Relaxed point defects in In4Sn3O12 (P-1)

Each is one defect in a periodic cell, named by the atoms that it adds and removes. Nearby atoms may have rearranged, and its site needn't be the most stable one. Unless it was free, the lattice is the bulk crystal's, which may come from another functional.

One interstitial Mg atom (In24MgO72Sn18, charge +2), loosely relaxed in r2SCAN:
115
Lattice="-7.188 6.1931 -0.0089 2.095 2.4184 -12.0969 -11.3366 -6.1998 -0.0057" pbc="T T T"
Mg -9.745 -0.689 -12.098
O -9.954 -2.758 -11.836
O -4.859 3.351 -11.662
O -2.652 4.772 -11.657
O -7.856 -1.091 -11.577
O -11.065 3.366 -11.551
O -8.815 4.858 -11.644
In -5.763 -1.825 -11.478
In -0.676 3.971 -11.48
In -6.741 4.232 -11.443
Sn -5.712 7.527 -11.08
O -13.037 1.455 -10.965
Sn -4.723 1.364 -10.939
O -6.804 1.696 -10.886
O -0.595 1.669 -10.943
Sn -10.998 1.448 -10.723
O -10.502 -0.493 -10.236
O -4.46 -0.499 -10.163
O -5.45 5.707 -10.191
In -3.642 4.443 -9.855
O -15.756 2.23 -9.78
In -9.77 4.485 -9.828
In -8.596 -1.792 -9.742
O -3.351 2.262 -9.696
O -9.558 2.289 -9.556
O -6.404 -2.373 -9.454
O -7.427 3.908 -9.393
O -1.195 3.862 -9.413
Sn -13.865 1.802 -9.077
Sn -7.614 1.891 -8.994
Sn -1.455 1.859 -9.005
O -11.882 1.369 -8.659
O -14.185 -0.154 -8.602
O -1.861 -0.104 -8.578
O -5.692 1.404 -8.555
O -7.935 -0.116 -8.548
O 0.43 1.375 -8.467
In -11.609 -0.808 -8.299
In -5.486 -0.758 -8.255
In -6.478 5.442 -8.25
O -9.749 -1.992 -7.958
O -10.827 4.226 -7.959
O -4.634 4.236 -7.949
O -14.601 2.085 -7.159
In -10.557 2.283 -7.203
In -4.413 2.291 -7.152
In -9.594 -3.926 -7.109
O -8.385 2.088 -7.091
O -2.249 2.142 -7.123
Sn -14.819 -0.664 -6.667
Sn -8.632 -0.679 -6.659
Sn -9.673 5.506 -6.675
O -6.636 -1.374 -6.577
O -12.797 -1.318 -6.586
O -10.47 0.186 -6.599
O -7.653 4.869 -6.566
O -4.308 0.19 -6.528
O -5.307 6.39 -6.466
O -12.13 2.206 -5.635
O -5.942 2.212 -5.565
O -11.117 -3.984 -5.498
O -8.79 -2.479 -5.512
O -9.785 3.728 -5.534
O -3.614 3.777 -5.515
Sn -13.956 3.059 -5.44
Sn -7.765 3.09 -5.426
Sn -1.618 3.081 -5.434
In -11.993 0.128 -4.99
O -8.002 0.26 -4.969
O -1.864 0.317 -5.002
In -5.837 0.111 -4.941
O -14.174 0.312 -4.948
In -6.88 6.312 -4.898
O -11.838 -1.806 -4.141
O -5.617 -1.834 -4.143
O -6.611 4.369 -4.142
In -10.961 3.153 -3.851
In -9.977 -2.99 -3.799
In -4.763 3.158 -3.838
O -10.681 1.027 -3.624
O -7.402 -3.644 -3.496
O -4.558 0.997 -3.539
O -8.391 2.507 -3.514
O -2.318 2.519 -3.545
O -16.892 1.027 -3.447
Sn -8.795 0.543 -3.087
Sn -2.637 0.511 -3.099
Sn -14.909 0.593 -3.029
O -9.056 -1.46 -2.678
O -10.013 4.688 -2.707
O -15.184 -1.424 -2.644
O -0.692 0.112 -2.536
In -12.991 -2.007 -2.358
O -6.9 0.14 -2.393
O -13.018 0.165 -2.325
In -7.668 4.109 -2.273
In -6.609 -2.041 -2.237
O -11.088 -3.307 -1.864
O -11.989 2.888 -1.91
O -5.789 2.9 -1.93
Sn -10.589 -5.245 -1.375
O -3.446 0.709 -1.207
Sn -5.527 1.038 -1.15
O -9.654 0.732 -1.149
O -15.737 0.939 -1.14
Sn -11.725 1.067 -1.021
In -15.824 -1.972 -0.619
In -3.51 -1.83 -0.649
In -9.573 -1.565 -0.612
O -13.731 -2.704 -0.522
O -8.624 3.736 -0.458
O -6.373 5.228 -0.549
O -7.598 -2.369 -0.434
O -5.39 -0.948 -0.428
O -11.632 -1.041 -0.261
